Relaxed point defects in MgLiV6Al4O16 (R-3m)

Each is one defect in a periodic cell, named by the atoms that it adds and removes. Nearby atoms may have rearranged, and its site needn't be the most stable one. Unless it was free, the lattice is the bulk crystal's, which may come from another functional.

One O vacancy (Al12Li3Mg3O47V18, net moment 0.4 μB), relaxed in r2SCAN:
83
Lattice="8.6383 -4.933 0.0339 0.0471 9.9475 0.0339 2.9509 1.7037 9.5792" pbc="T T T"
Al 2.902 1.676 0.697
Al 8.649 1.694 0.711
Al 5.791 6.643 0.711
O 8.672 -1.611 1.186
O 2.941 8.316 1.186
O 5.744 -1.621 1.261
O 1.435 0.828 1.263
O 4.383 0.846 1.283
O 7.183 0.848 1.297
O 2.924 3.372 1.283
O 8.644 3.379 1.295
O 1.468 5.785 1.261
O 4.326 5.797 1.297
O 7.248 5.796 1.295
V 7.153 4.13 2.434
V 8.641 -3.215 2.458
V 7.268 -0.854 2.461
V 4.319 -0.831 2.477
V 5.809 1.746 2.451
V 1.44 4.156 2.477
V 4.416 4.158 2.451
V 2.894 6.721 2.461
V 1.536 9.091 2.458
O 4.38 2.529 3.532
O 7.226 -2.46 3.617
O 2.944 0.035 3.553
O 5.821 0.029 3.625
O 8.701 0.052 3.6
O 1.502 2.532 3.553
O 7.236 2.525 3.562
O 2.936 5.026 3.625
O 5.805 5.004 3.562
O 8.702 5.024 3.633
O 1.482 7.488 3.617
O 4.395 7.51 3.6
Al 2.926 1.69 4.192
Al 8.682 1.706 4.239
Al 5.818 6.666 4.239
Li 8.678 -1.609 4.826
Li 5.828 3.365 4.837
Li 2.946 8.32 4.826
Al 5.816 0.043 5.421
Al 2.945 5.016 5.421
Al 8.722 5.035 5.435
O 10.133 -0.763 6.037
O 2.927 1.69 5.989
O 5.795 1.709 6.04
O 8.681 1.712 6.034
O 4.378 4.165 6.04
O 7.268 4.196 6.014
O 5.823 6.663 6.034
O 4.405 9.157 6.037
O 7.239 -0.803 6.06
O 10.148 4.196 6.082
O 2.924 6.671 6.06
O 8.708 6.69 6.082
V 4.429 2.557 7.146
V 10.098 -2.368 7.188
V 8.729 0.005 7.189
V 7.233 2.604 7.196
V 10.187 2.592 7.185
V 5.872 4.962 7.196
V 7.338 7.526 7.185
V 4.369 7.557 7.189
V 2.998 9.929 7.188
O 4.387 0.91 8.343
O 7.311 0.914 8.349
O 2.982 3.344 8.343
O 4.448 5.875 8.349
O 10.159 0.937 8.382
O 8.757 3.382 8.404
O 7.307 5.893 8.404
O 10.222 5.902 8.394
O 5.891 8.33 8.382
O 8.701 -1.593 8.456
O 5.841 3.373 8.474
O 2.971 8.332 8.456
Al 5.848 0.069 8.926
Al 2.984 5.03 8.926
Al 8.767 5.062 9.038
Mg 2.966 1.712 9.575
Mg 8.728 1.716 9.605
Mg 5.851 6.701 9.605
